Relaxed structures from a DFT study of gaseous ReOCl3; name: trichlorooxorhenium

They can include metastable forms and fragments. An ion may have rearranged or come apart. Learned potentials proposed many of the starting structures.

The neutral form of ReOCl3 (3 Cl, 1 O and 1 Re atoms, triplet), relaxed in ωB97X-D3(BJ):
5
pbc="F F F"
Re 0.092 -0.177 -0.108
O 0.763 -1.473 -0.905
Cl 1.197 1.752 -0.371
Cl -0.05 -0.42 2.113
Cl -2.002 0.317 -0.728

The cation of ReOCl3 (3 Cl, 1 O and 1 Re atoms, charge +1, doublet), relaxed in ωB97X-D3(BJ):
5
pbc="F F F"
Re 0.125 -0.076 -0.103
O 0.529 -1.532 -0.747
Cl 1.387 1.633 -0.517
Cl -0.11 -0.357 2.036
Cl -1.93 0.331 -0.67

The anion of ReOCl3 (3 Cl, 1 O and 1 Re atoms, charge -1, doublet), relaxed in ωB97X-D3(BJ):
5
pbc="F F F"
Re -0.05 -0.319 -0.055
O 0.555 -1.67 -0.841
Cl 1.179 1.657 -0.348
Cl 0.267 -0.283 2.243
Cl -1.952 0.614 -1
